Relaxed surfaces of RbAl7N6O2 (I-4m2)

Miller indices refer to the conventional cell with roughly a = 3.1 Å, c = 37.8 Å. A slab's termination, or an adsorbate's site, needn't be the most stable one. Unless it was free, the lattice is the bulk crystal's, which may come from another functional.

A (001) slab (14 Al, 12 N, 4 O and 2 Rb atoms), relaxed in r2SCAN+rVV10:
32
Lattice="4.3557 0 0 0 4.3557 0 0 0 34.872" pbc="T T F"
Rb 1.089 1.089 8.238
O 3.267 1.089 9.925
O 1.089 3.267 9.925
Al 2.2 2.2 10.884
Al 4.334 4.334 10.884
N 1.089 1.089 11.951
N 3.267 3.267 11.984
Al 2.172 0.005 13.059
Al 0.005 2.172 13.059
N 3.267 1.089 14.154
N 1.089 3.267 14.154
Al 2.179 2.179 15.248
Al 4.355 4.355 15.248
N 1.089 1.089 16.341
N 3.267 3.267 16.343
Al 2.177 0 17.436
Al 0 2.178 17.436
N 3.267 1.089 18.529
N 1.089 3.267 18.531
Al 4.355 0.001 19.624
Al 2.179 2.177 19.624
N 1.089 1.089 20.718
N 3.267 3.267 20.718
Al 0.005 2.183 21.813
Al 2.172 4.35 21.813
N 3.267 1.089 22.888
N 1.089 3.267 22.921
Al 4.334 0.022 23.988
Al 2.2 2.156 23.988
O 1.089 1.089 24.947
O 3.267 3.267 24.947
Rb 1.089 3.267 26.634

A (001) slab (28 Al, 24 N, 8 O and 4 Rb atoms), relaxed in r2SCAN+rVV10 with the first 34 atoms held:
64
Lattice="4.3557 0 0 0 4.3557 0 0 0 53.8441" pbc="T T F"
Al 2.178 0 17.436
Al 0 2.178 17.436
N 3.267 1.089 18.53
N 1.089 3.267 18.53
Al 0 0 19.624
Al 2.178 2.178 19.624
N 1.089 1.089 20.718
N 3.267 3.267 20.718
Al 2.178 0 21.812
Al 0 2.178 21.812
N 3.267 1.089 22.903
N 1.089 3.267 22.903
Al 0 0 23.985
Al 2.178 2.178 23.985
O 1.089 1.089 24.95
O 3.267 3.267 24.95
Rb 3.267 1.089 26.922
Rb 1.089 3.267 26.922
O 1.089 1.089 28.894
O 3.267 3.267 28.894
Al 2.178 0 29.86
Al 0 2.178 29.86
N 3.267 1.089 30.941
N 1.089 3.267 30.941
Al 0 0 32.032
Al 2.178 2.178 32.032
N 1.089 1.089 33.127
N 3.267 3.267 33.127
Al 2.178 0 34.22
Al 0 2.178 34.22
N 3.267 1.089 35.314
N 1.089 3.267 35.314
Al 0 0 36.408
Al 2.178 2.178 36.408
Rb 1.089 1.089 8.238
O 3.267 1.089 9.925
O 1.089 3.267 9.925
Al 2.2 2.2 10.884
Al 4.334 4.334 10.884
N 1.089 1.089 11.951
N 3.267 3.267 11.984
Al 2.172 0.005 13.059
Al 0.005 2.172 13.059
N 3.267 1.089 14.154
N 1.089 3.267 14.154
Al 2.179 2.179 15.248
Al 4.355 4.355 15.248
N 1.089 1.089 16.341
N 3.267 3.267 16.343
N 1.089 1.089 37.501
N 3.267 3.267 37.503
Al 2.177 0.001 38.596
Al 0.001 2.177 38.596
N 3.267 1.089 39.69
N 1.089 3.267 39.69
Al 2.183 2.183 40.785
Al 4.35 4.35 40.785
N 1.089 1.089 41.86
N 3.267 3.267 41.893
Al 2.156 0.022 42.96
Al 0.022 2.156 42.96
O 3.267 1.089 43.919
O 1.089 3.267 43.919
Rb 3.267 3.267 45.606
